Relaxed structures from a DFT study of Sn on Si's site at the perfect screw dislocation in Si (Fd-3m)

They can include metastable forms and reference structures, such as a clean host or a free molecule. Learned potentials proposed many of the starting structures, and made any amorphous part.

The defect in the dipole's cell (Si575Sn, charge +2), relaxed in r2SCAN:
576
Lattice="20.3435 -18.8596 1.9249 19.8426 18.8596 -1.9245 0 0 15.3992" pbc="T T T"
Si 28.891 9.82 -0.961
Si 13.283 8.963 -0.691
Si 26.655 9.082 -0.741
Si 13.275 6.608 -0.624
Si 15.501 9.771 -0.554
Si 24.411 13.012 -0.581
Si 17.76 5.878 -0.464
Si 24.431 5.953 -0.549
Si 19.977 6.684 -0.454
Si 19.971 9.043 -0.498
Si 22.192 9.848 -0.541
Si 15.503 12.13 -0.522
Si 22.187 12.209 -0.489
Si 17.72 12.934 -0.449
Si 17.786 3.522 -0.319
Si 17.702 15.29 -0.316
Si 19.911 16.107 -0.296
Si 13.564 -0.452 0.05
Si 15.728 0.364 -0.025
Si 39.064 0.387 0.005
Si 19.853 18.46 -0.045
Si 5.595 0.443 0.079
Si 28.805 0.551 0.222
Si 24.652 -3.499 0.403
Si 13.5 -2.811 0.364
Si 5.485 2.787 0.36
Si 34.528 3.472 0.386
Si 32.309 2.655 0.504
Si 11.315 -3.7 0.645
Si 26.87 -2.689 0.559
Si 7.716 3.51 0.611
Si 11.305 -6.019 0.719
Si 7.709 5.884 0.707
Si 29.152 -6.686 0.837
Si 30.02 6.676 0.841
Si 30.022 9.034 0.917
Si 9.053 -6.681 1.041
Si 9.927 9.012 0.973
Si 9.924 6.649 1.054
Si 31.362 -5.907 1.183
Si 27.759 3.692 1.222
Si 27.766 6.011 1.159
Si 12.161 9.758 1.193
Si 25.545 9.852 1.233
Si 31.355 -3.532 1.276
Si 14.406 5.843 1.345
Si 25.543 12.217 1.296
Si 6.762 -2.661 1.375
Si 12.199 2.677 1.351
Si 16.627 6.644 1.438
Si 23.321 6.712 1.4
Si 16.623 9.003 1.386
Si 23.316 9.071 1.367
Si 18.843 9.806 1.427
Si 14.38 12.911 1.391
Si 4.544 -3.483 1.497
Si 33.585 -2.805 1.527
Si 25.553 2.844 1.494
Si 14.419 3.484 1.494
Si 21.102 5.908 1.477
Si 18.837 12.164 1.471
Si 21.054 12.971 1.458
Si 10.28 -0.549 1.605
Si 18.912 2.738 1.637
Si 21.123 3.549 1.613
Si 21.029 15.326 1.602
Si 25.437 0.504 1.717
Si 33.484 -0.459 1.8
Si 23.314 -0.378 1.9
Si 2.198 0.418 1.904
Si 12.399 0.353 1.885
Si 18.983 0.386 1.907
Si 35.705 0.359 1.904
Si 16.777 -0.429 1.957
Si 6.674 -0.337 2.026
Si 19.159 -16.12 2.182
Si 21.368 -15.306 2.203
Si 21.286 -3.533 2.215
Si 16.83 -2.784 2.192
Si 21.349 -12.949 2.338
Si 19.09 -6.696 2.344
Si 14.617 -3.586 2.293
Si 23.501 -2.721 2.267
Si 35.656 2.703 2.264
Si 4.36 3.576 2.286
Si 16.883 -12.219 2.376
Si 23.566 -12.148 2.413
Si 16.877 -9.858 2.428
Si 23.567 -9.789 2.446
Si 19.098 -9.056 2.387
Si 14.631 -5.942 2.425
Si 21.309 -5.892 2.356
Si 14.661 -13.022 2.464
Si 25.795 -6.629 2.521
Si 10.151 -2.772 2.512
Si 31.175 3.512 2.547
Si 12.416 -9.088 2.623
Si 25.787 -8.984 2.584
Si 12.415 -6.739 2.631
Si 28.052 -3.521 2.597
Si 28.04 -5.883 2.703
Si 28.976 0.614 2.691
Si 8.81 2.869 2.657
Si 31.166 5.869 2.693
Si 8.707 0.563 2.933
Si 28.893 9.83 2.897
Si 7.933 -5.864 3.032
Si 11.057 5.847 3.045
Si 32.509 -6.751 3.107
Si 28.933 2.897 3.059
Si 26.664 6.716 3.148
Si 26.662 9.075 3.137
Si 7.943 -3.496 3.153
Si 30.257 -2.779 3.224
Si 11.057 3.481 3.186
Si 13.28 6.632 3.231
Si 13.277 8.994 3.165
Si 24.439 5.937 3.323
Si 19.968 9.037 3.349
Si 15.502 9.779 3.297
Si 22.188 9.843 3.305
Si 15.497 12.137 3.327
Si 24.407 13.002 3.258
Si 34.714 -3.592 3.445
Si 17.753 5.87 3.384
Si 19.972 6.678 3.392
Si 22.185 12.201 3.357
Si 17.715 12.94 3.402
Si 36.925 -2.785 3.548
Si 3.394 -2.716 3.477
Si 15.559 2.698 3.474
Si 17.775 3.512 3.526
Si 24.454 3.579 3.451
Si 17.694 15.298 3.538
Si 22.243 2.773 3.558
Si 19.904 16.109 3.558
Sn 26.809 -0.338 3.73
Si 3.242 -0.375 3.82
Si 36.877 -0.431 3.782
Si 15.599 0.355 3.833
Si 22.293 0.422 3.831
Si 39.082 0.385 3.832
Si 19.833 18.46 3.829
Si 13.374 -0.458 3.932
Si 20.103 -0.398 3.859
Si 5.405 0.438 3.897
Si 32.539 0.354 3.857
Si 22.495 -16.091 4.103
Si 18.03 -15.347 4.139
Si 17.954 -3.565 4.13
Si 20.165 -2.752 4.111
Si 30.426 -0.551 4.106
Si 13.486 -2.803 4.212
Si 5.472 2.797 4.212
Si 18.006 -12.989 4.281
Si 24.688 -12.929 4.34
Si 20.225 -12.184 4.272
Si 20.218 -9.826 4.315
Si 15.757 -6.72 4.337
Si 22.429 -6.671 4.306
Si 17.975 -5.921 4.264
Si 24.628 -3.52 4.261
Si 34.521 3.487 4.25
Si 13.551 -12.229 4.435
Si 15.762 -9.078 4.369
Si 22.438 -9.028 4.358
Si 24.648 -5.876 4.407
Si 26.875 -2.834 4.439
Si 32.301 2.679 4.382
Si 26.91 -12.149 4.512
Si 13.544 -9.878 4.503
Si 26.912 -9.794 4.525
Si 11.254 -3.526 4.459
Si 7.656 3.686 4.498
Si 11.264 -5.9 4.555
Si 7.669 6.004 4.573
Si 29.152 -6.692 4.701
Si 30.021 6.654 4.684
Si 29.142 -9.049 4.772
Si 9.931 9.021 4.827
Si 30.018 9.018 4.762
Si 9.048 -6.666 4.899
Si 9.921 6.664 4.9
Si 31.403 -6.024 5.021
Si 27.804 5.879 5.024
Si 31.419 -3.705 5.091
Si 27.816 3.499 5.116
Si 12.159 9.773 5.069
Si 25.53 9.874 5.08
Si 25.529 12.229 5.148
Si 6.771 -2.693 5.196
Si 12.209 2.647 5.228
Si 14.405 5.831 5.192
Si 23.311 6.716 5.25
Si 16.624 9 5.234
Si 23.31 9.074 5.216
Si 4.551 -3.5 5.334
Si 14.427 3.467 5.348
Si 21.094 5.911 5.326
Si 16.627 6.639 5.288
Si 18.845 9.806 5.275
Si 18.841 12.165 5.316
Si 14.383 12.912 5.251
Si 21.06 12.974 5.305
Si 33.603 -2.813 5.377
Si 25.57 2.814 5.397
Si 21.04 15.332 5.447
Si 8.687 0.533 5.452
Si 18.903 2.739 5.482
Si 21.114 3.554 5.461
Si 33.681 -0.455 5.697
Si 6.569 -0.37 5.731
Si 18.964 0.385 5.733
Si 16.775 -0.433 5.758
Si 23.426 -0.372 5.785
Si 2.196 0.416 5.803
Si 35.841 0.361 5.771
Si 25.608 0.492 5.812
Si 12.294 0.323 5.879
Si 19.165 -16.124 6.028
Si 21.376 -15.315 6.049
Si 16.822 -2.785 6.031
Si 14.611 -3.593 6.138
Si 21.289 -3.528 6.071
Si 23.505 -2.719 6.129
Si 35.678 2.702 6.108
Si 4.357 3.574 6.142
Si 21.353 -12.958 6.186
Si 16.884 -12.212 6.23
Si 19.099 -9.051 6.241
Si 19.092 -6.692 6.199
Si 21.311 -5.888 6.21
Si 14.663 -13.014 6.326
Si 23.571 -12.157 6.263
Si 16.878 -9.853 6.282
Si 23.564 -9.801 6.296
Si 14.629 -5.948 6.265
Si 12.408 -9.088 6.446
Si 25.791 -9.023 6.431
Si 12.405 -6.731 6.434
Si 25.785 -6.663 6.369
Si 8.818 2.754 6.364
Si 31.127 3.48 6.426
Si 28.028 -3.558 6.46
Si 10.161 -2.882 6.504
Si 28.019 -5.91 6.577
Si 30.357 -0.579 6.639
Si 31.136 5.85 6.55
Si 28.89 9.818 6.74
Si 10.261 -0.577 6.782
Si 7.916 -5.86 6.89
Si 30.267 -2.888 6.932
Si 11.04 5.842 6.887
Si 26.654 6.727 6.95
Si 32.506 -6.733 7.005
Si 7.913 -3.495 7.032
Si 11.025 3.475 7.008
Si 13.283 8.963 7.009
Si 26.655 9.077 6.959
Si 28.918 2.755 7.066
Si 13.275 6.607 7.075
Si 15.502 9.771 7.145
Si 24.41 13.012 7.118
Si 17.759 5.878 7.236
Si 24.431 5.951 7.17
Si 19.977 6.684 7.246
Si 19.971 9.043 7.201
Si 22.191 9.849 7.157
Si 15.503 12.129 7.178
Si 22.187 12.209 7.21
Si 34.712 -3.593 7.303
Si 3.413 -2.717 7.319
Si 15.576 2.706 7.332
Si 24.439 3.6 7.307
Si 17.721 12.933 7.251
Si 36.921 -2.784 7.409
Si 22.233 2.772 7.402
Si 17.785 3.522 7.38
Si 17.703 15.29 7.385
Si 19.912 16.107 7.403
Si 32.393 0.319 7.555
Si 13.564 -0.452 7.748
Si 3.372 -0.374 7.678
Si 20.061 -0.4 7.696
Si 36.883 -0.433 7.685
Si 15.729 0.363 7.674
Si 22.259 0.415 7.655
Si 39.067 0.388 7.708
Si 19.855 18.46 7.656
Si 26.664 -0.372 7.76
Si 5.595 0.442 7.778
Si 22.489 -16.09 7.964
Si 18.042 -15.338 7.985
Si 17.94 -3.563 7.978
Si 20.15 -2.753 7.959
Si 28.789 0.533 7.979
Si 18.015 -12.983 8.129
Si 20.232 -12.179 8.118
Si 17.963 -5.922 8.114
Si 24.645 -3.506 8.108
Si 13.5 -2.811 8.063
Si 5.485 2.787 8.06
Si 34.526 3.469 8.087
Si 24.689 -12.93 8.2
Si 20.224 -9.821 8.163
Si 15.751 -9.082 8.221
Si 22.444 -9.02 8.206
Si 15.744 -6.723 8.189
Si 22.438 -6.662 8.156
Si 32.307 2.646 8.205
Si 13.526 -12.231 8.288
Si 24.661 -5.866 8.254
Si 11.315 -3.701 8.344
Si 26.866 -2.705 8.262
Si 7.716 3.509 8.311
Si 26.904 -12.132 8.411
Si 13.523 -9.866 8.351
Si 26.909 -9.783 8.404
Si 11.305 -6.019 8.419
Si 7.709 5.882 8.408
Si 30.016 6.671 8.541
Si 29.148 -9.051 8.632
Si 29.153 -6.693 8.559
Si 30.02 9.03 8.617
Si 9.052 -6.683 8.741
Si 9.929 9.006 8.679
Si 9.925 6.645 8.757
Si 31.364 -5.908 8.886
Si 27.752 3.685 8.932
Si 27.763 6.006 8.862
Si 12.162 9.757 8.893
Si 25.544 9.854 8.931
Si 31.359 -3.532 8.977
Si 12.199 2.676 9.049
Si 14.406 5.843 9.044
Si 25.543 12.219 8.994
Si 6.762 -2.662 9.075
Si 16.626 6.645 9.137
Si 23.316 6.722 9.105
Si 16.623 9.003 9.085
Si 23.314 9.079 9.069
Si 18.843 9.807 9.126
Si 14.381 12.911 9.091
Si 4.544 -3.483 9.196
Si 33.588 -2.804 9.228
Si 25.565 2.801 9.224
Si 14.418 3.484 9.193
Si 21.1 5.91 9.178
Si 18.837 12.164 9.17
Si 21.053 12.972 9.156
Si 10.28 -0.549 9.302
Si 18.909 2.739 9.338
Si 21.12 3.55 9.316
Si 21.029 15.327 9.301
Si 33.479 -0.458 9.502
Si 23.333 -0.379 9.625
Si 2.199 0.419 9.604
Si 12.398 0.353 9.583
Si 18.972 0.387 9.615
Si 25.496 0.441 9.575
Si 35.702 0.359 9.605
Si 16.769 -0.43 9.66
Si 6.675 -0.337 9.726
Si 19.16 -16.119 9.883
Si 21.369 -15.305 9.903
Si 21.278 -3.537 9.915
Si 16.827 -2.785 9.892
Si 21.35 -12.948 10.038
Si 19.088 -6.698 10.045
Si 14.615 -3.588 9.993
Si 23.488 -2.723 9.968
Si 35.658 2.703 9.964
Si 4.361 3.576 9.986
Si 16.881 -12.221 10.076
Si 23.567 -12.146 10.113
Si 16.875 -9.86 10.129
Si 23.567 -9.787 10.147
Si 19.097 -9.057 10.088
Si 14.629 -5.944 10.125
Si 21.306 -5.893 10.057
Si 14.658 -13.026 10.165
Si 25.794 -6.628 10.222
Si 10.151 -2.772 10.211
Si 31.157 3.482 10.247
Si 12.413 -9.091 10.323
Si 25.787 -8.984 10.286
Si 12.414 -6.742 10.331
Si 28.044 -3.498 10.299
Si 28.03 -5.867 10.414
Si 8.81 2.867 10.357
Si 31.153 5.848 10.391
Si 28.811 0.56 10.503
Si 8.707 0.562 10.632
Si 28.892 9.831 10.595
Si 7.933 -5.864 10.731
Si 11.059 5.843 10.745
Si 32.511 -6.751 10.808
Si 28.909 2.868 10.77
Si 26.661 6.723 10.845
Si 26.661 9.08 10.836
Si 7.943 -3.495 10.853
Si 30.256 -2.777 10.921
Si 11.058 3.478 10.886
Si 13.281 6.631 10.931
Si 13.277 8.993 10.865
Si 24.437 5.941 11.02
Si 19.967 9.038 11.049
Si 15.502 9.779 10.996
Si 22.185 9.85 11.005
Si 15.498 12.136 11.027
Si 24.407 13.003 10.957
Si 34.714 -3.592 11.147
Si 24.453 3.584 11.148
Si 17.751 5.872 11.083
Si 19.969 6.679 11.092
Si 22.184 12.206 11.057
Si 17.715 12.94 11.102
Si 36.925 -2.785 11.248
Si 3.394 -2.715 11.176
Si 15.557 2.699 11.173
Si 17.771 3.514 11.225
Si 17.694 15.298 11.238
Si 22.244 2.772 11.258
Si 19.904 16.109 11.258
Si 26.78 -0.337 11.42
Si 3.243 -0.375 11.52
Si 36.877 -0.431 11.481
Si 15.591 0.356 11.533
Si 22.286 0.419 11.538
Si 32.509 0.357 11.547
Si 39.082 0.386 11.531
Si 19.834 18.461 11.528
Si 13.369 -0.459 11.631
Si 20.097 -0.399 11.562
Si 5.406 0.438 11.597
Si 22.496 -16.091 11.803
Si 18.031 -15.345 11.838
Si 17.95 -3.567 11.831
Si 20.161 -2.753 11.812
Si 30.393 -0.553 11.82
Si 13.485 -2.803 11.912
Si 5.472 2.797 11.912
Si 34.522 3.488 11.948
Si 18.008 -12.986 11.981
Si 24.689 -12.929 12.039
Si 20.228 -12.179 11.972
Si 20.223 -9.819 12.014
Si 15.754 -6.724 12.037
Si 22.441 -6.654 12.005
Si 17.972 -5.924 11.964
Si 24.642 -3.484 11.951
Si 13.54 -12.242 12.134
Si 15.757 -9.083 12.069
Si 22.445 -9.015 12.058
Si 24.664 -5.848 12.104
Si 26.861 -2.664 12.077
Si 32.302 2.681 12.081
Si 26.911 -12.149 12.212
Si 13.538 -9.888 12.202
Si 26.912 -9.794 12.225
Si 11.253 -3.525 12.159
Si 7.656 3.685 12.197
Si 11.264 -5.9 12.255
Si 7.669 6.003 12.272
Si 29.15 -6.687 12.4
Si 30.022 6.656 12.381
Si 29.141 -9.046 12.472
Si 9.932 9.018 12.522
Si 30.019 9.019 12.46
Si 9.048 -6.665 12.599
Si 9.922 6.662 12.598
Si 31.402 -6.024 12.719
Si 27.803 5.896 12.722
Si 31.415 -3.705 12.792
Si 27.811 3.523 12.808
Si 12.159 9.772 12.768
Si 25.53 9.878 12.779
Si 25.529 12.231 12.848
Si 6.772 -2.693 12.895
Si 12.209 2.646 12.928
Si 14.405 5.831 12.892
Si 23.306 6.725 12.942
Si 16.624 9 12.934
Si 23.308 9.081 12.913
Si 14.382 12.912 12.95
Si 4.551 -3.499 13.034
Si 14.427 3.468 13.048
Si 21.092 5.913 13.024
Si 16.626 6.64 12.988
Si 18.845 9.806 12.975
Si 18.841 12.166 13.017
Si 21.06 12.975 13.006
Si 33.598 -2.812 13.076
Si 25.582 2.796 13.071
Si 21.04 15.333 13.147
Si 8.688 0.533 13.153
Si 18.9 2.74 13.18
Si 21.111 3.555 13.158
Si 33.668 -0.451 13.386
Si 6.57 -0.37 13.431
Si 18.952 0.386 13.428
Si 25.698 0.448 13.352
Si 16.767 -0.434 13.456
Si 23.468 -0.367 13.461
Si 2.196 0.416 13.502
Si 35.832 0.362 13.464
Si 12.293 0.323 13.58
Si 19.167 -16.123 13.727
Si 21.377 -15.313 13.748
Si 16.821 -2.785 13.731
Si 14.611 -3.593 13.838
Si 21.293 -3.524 13.769
Si 23.509 -2.711 13.823
Si 35.677 2.703 13.806
Si 4.357 3.575 13.842
Si 21.355 -12.955 13.885
Si 16.884 -12.211 13.928
Si 19.101 -9.049 13.94
Si 19.096 -6.69 13.898
Si 21.315 -5.884 13.909
Si 14.663 -13.014 14.025
Si 23.573 -12.153 13.962
Si 16.879 -9.852 13.981
Si 23.568 -9.795 13.995
Si 14.629 -5.948 13.965
Si 12.408 -9.088 14.145
Si 25.794 -9.014 14.129
Si 12.405 -6.73 14.133
Si 25.79 -6.651 14.065
Si 28.011 -3.5 14.121
Si 8.819 2.754 14.064
Si 31.134 3.49 14.121
Si 10.161 -2.882 14.204
Si 31.139 5.858 14.248
Si 28.014 -5.869 14.255
Si 30.376 -0.583 14.325
Si 10.261 -0.577 14.484
Si 7.916 -5.859 14.589
Si 30.26 -2.885 14.631
Si 11.04 5.842 14.587
Si 26.654 6.734 14.648
Si 32.505 -6.733 14.704
Si 7.913 -3.494 14.731
Si 28.923 2.776 14.745
Si 11.025 3.475 14.708
Si 34.71 -3.593 15.001
Si 3.414 -2.717 15.019
Si 15.576 2.706 15.032
Si 24.437 3.605 14.973
Si 36.919 -2.784 15.108
Si 22.233 2.773 15.095
Si 32.398 0.326 15.256
Si 22.265 0.414 15.324
Si 3.372 -0.373 15.378
Si 20.063 -0.4 15.377
Si 26.68 -0.364 15.382
Si 36.878 -0.433 15.379
Si 22.49 -16.089 15.664
Si 18.042 -15.338 15.683
Si 17.943 -3.561 15.677
Si 20.155 -2.751 15.657
Si 18.016 -12.982 15.828
Si 20.233 -12.178 15.817
Si 17.965 -5.92 15.812
Si 24.69 -12.928 15.898
Si 20.226 -9.82 15.862
Si 15.753 -9.08 15.92
Si 22.446 -9.017 15.905
Si 15.746 -6.721 15.887
Si 22.443 -6.658 15.855
Si 13.529 -12.226 15.987
Si 13.525 -9.862 16.05
Si 24.666 -5.86 15.952
Si 26.904 -12.13 16.109
Si 26.91 -9.78 16.1
Si 29.148 -9.045 16.319
